Relaxed structures: Fm-3m RbBr(110) on I4/mmm Rb2HgO2(001)

3 cells of RbBr(110) on 6 of Rb2HgO2(001), with [1-1-2] along [010]; the film is strained by +3.2% and −2.7% in the plane and −0.7% along its normal. The learned potential PET-MAD placed the film on the substrate, for up to three pairs of terminations. DFT then relaxed up to 6 Å on each side of the interface, with the rest of the substrate held and the rest of the film rigid, and the same atoms of each slab alone.

The interface (24 Br, 18 Hg, 36 O and 60 Rb atoms), relaxed in r2SCAN+rVV10:
138
Lattice="8.1744 0 0 0 12.2615 0 0 0 51.84" pbc="T T F"
Rb 2.05 2.052 6.611
Rb 6.137 2.052 6.611
Rb 2.05 6.139 6.611
Rb 6.137 6.139 6.611
Rb 2.05 10.226 6.611
Rb 6.137 10.226 6.611
O 0.009 0.011 7.112
O 4.096 0.011 7.112
O 0.009 4.098 7.112
O 4.096 4.098 7.112
O 0.009 8.185 7.112
O 4.096 8.185 7.112
Hg 0.004 0.006 9.082
Hg 4.091 0.006 9.082
Hg 0.004 4.093 9.082
Hg 4.091 4.093 9.082
Hg 0.004 8.18 9.082
Hg 4.091 8.18 9.082
O 0 0 11.05
O 4.087 0 11.05
O 0 4.087 11.05
O 4.087 4.087 11.05
O 0 8.174 11.05
O 4.087 8.174 11.05
Rb 2.044 2.044 11.453
Rb 6.131 2.044 11.453
Rb 2.044 6.131 11.453
Rb 6.131 6.131 11.453
Rb 2.044 10.218 11.453
Rb 6.131 10.218 11.453
Rb 0 0 13.811
Rb 4.087 0 13.811
Rb 0 4.087 13.811
Rb 4.087 4.087 13.811
Rb 0 8.174 13.811
Rb 4.087 8.174 13.811
O 2.044 2.044 14.214
O 6.131 2.044 14.214
O 2.044 6.131 14.214
O 6.131 6.131 14.214
O 2.044 10.218 14.214
O 6.131 10.218 14.214
Hg 2.044 2.044 16.198
Hg 6.131 2.044 16.198
Hg 2.044 6.131 16.198
Hg 6.131 6.131 16.198
Hg 2.044 10.218 16.198
Hg 6.131 10.218 16.198
O 2.044 2.044 18.182
O 6.131 2.044 18.182
O 2.044 6.131 18.182
O 6.131 6.131 18.182
O 2.044 10.218 18.182
O 6.131 10.218 18.182
Rb 0 0 18.584
Rb 4.087 0 18.584
Rb 0 4.087 18.584
Rb 4.087 4.087 18.584
Rb 0 8.174 18.584
Rb 4.087 8.174 18.584
Rb 2.044 2.044 20.943
Rb 6.131 2.044 20.943
Rb 2.044 6.131 20.943
Rb 6.131 6.131 20.943
Rb 2.044 10.218 20.943
Rb 6.131 10.218 20.943
O 4.087 8.175 21.214
O 0.008 0.004 21.265
O 8.17 4.087 21.265
O 4.071 0.006 21.522
O 4.114 4.088 21.533
O 0.005 8.178 21.513
Hg 8.066 4.145 23.231
Hg 4.077 8.176 23.177
Hg 0.092 12.211 23.231
Hg 3.982 0.08 23.491
Hg 4.201 4.018 23.503
Hg 0.005 8.179 23.481
O 4.069 8.178 25.128
O 8.006 4.2 25.184
O 0.139 12.154 25.185
O 3.944 0.104 25.471
O 4.226 3.994 25.485
O 8.172 8.181 25.466
Rb 6.085 10.283 25.545
Rb 2.063 6.046 25.572
Rb 6.316 1.854 25.727
Rb 1.85 2.231 25.685
Rb 6.035 6.268 25.759
Rb 2.129 10.106 25.767
Rb 3.008 0.14 28.3
Rb 5.24 4.03 28.31
Rb 0.028 8.214 28.323
Br 0.045 2.098 28.585
Br 2.769 6.23 28.72
Br 5.489 10.225 28.723
Br 6.787 6.131 30.639
Br 1.453 10.319 30.63
Br 4.121 2.094 30.797
Rb 6.901 0.055 30.88
Rb 1.351 4.141 30.88
Rb 4.12 8.227 30.945
Rb 2.755 0.055 33.251
Br 0.03 2.098 33.251
Rb 5.48 4.142 33.251
Br 2.755 6.186 33.251
Rb 0.03 8.229 33.251
Br 5.48 10.273 33.251
Rb 6.842 0.055 35.658
Br 4.117 2.098 35.658
Rb 1.393 4.142 35.658
Br 6.842 6.186 35.658
Rb 4.117 8.229 35.658
Br 1.393 10.273 35.658
Rb 2.755 0.055 38.065
Br 0.03 2.098 38.065
Rb 5.48 4.142 38.065
Br 2.755 6.186 38.065
Rb 0.03 8.229 38.065
Br 5.48 10.273 38.065
Rb 6.842 0.055 40.472
Br 4.117 2.098 40.472
Rb 1.393 4.142 40.472
Br 6.842 6.186 40.472
Rb 4.117 8.229 40.472
Br 1.393 10.273 40.472
Rb 2.764 0.056 42.919
Br 0.034 2.095 42.927
Rb 5.489 4.143 42.919
Br 2.759 6.182 42.927
Rb 0.039 8.23 42.919
Br 5.484 10.269 42.927
Rb 6.845 0.05 45.219
Br 4.128 2.103 45.229
Rb 1.396 4.137 45.219
Br 6.853 6.19 45.229
Rb 4.12 8.225 45.219
Br 1.403 10.277 45.229

The strained slab of Fm-3m RbBr(110) alone (24 Br and 24 Rb atoms), relaxed in r2SCAN+rVV10:
48
Lattice="8.1744 0 0 0 12.2615 0 0 0 30.24" pbc="T T F"
Br 0.05 2.094 6.74
Rb 2.769 0.044 6.784
Rb 5.481 4.127 6.779
Br 2.777 6.172 6.757
Rb 0.049 8.221 6.786
Br 5.499 10.268 6.75
Rb 6.858 0.054 9.056
Br 4.129 2.087 9.079
Rb 1.405 4.129 9.061
Br 6.853 6.176 9.076
Rb 4.133 8.225 9.071
Br 1.406 10.265 9.082
Rb 2.755 0.055 11.522
Br 0.03 2.098 11.522
Rb 5.48 4.142 11.522
Br 2.755 6.186 11.522
Rb 0.03 8.229 11.522
Br 5.48 10.273 11.522
Rb 6.842 0.055 13.93
Br 4.117 2.098 13.93
Rb 1.393 4.142 13.93
Br 6.842 6.186 13.93
Rb 4.117 8.229 13.93
Br 1.393 10.273 13.93
Rb 2.755 0.055 16.337
Br 0.03 2.098 16.337
Rb 5.48 4.142 16.337
Br 2.755 6.186 16.337
Rb 0.03 8.229 16.337
Br 5.48 10.273 16.337
Rb 6.842 0.055 18.744
Br 4.117 2.098 18.744
Rb 1.393 4.142 18.744
Br 6.842 6.186 18.744
Rb 4.117 8.229 18.744
Br 1.393 10.273 18.744
Rb 2.764 0.056 21.191
Br 0.034 2.095 21.198
Rb 5.489 4.143 21.191
Br 2.759 6.182 21.198
Rb 0.039 8.23 21.191
Br 5.484 10.269 21.198
Rb 6.845 0.05 23.491
Br 4.128 2.103 23.5
Rb 1.396 4.137 23.491
Br 6.853 6.19 23.5
Rb 4.12 8.225 23.491
Br 1.403 10.277 23.5
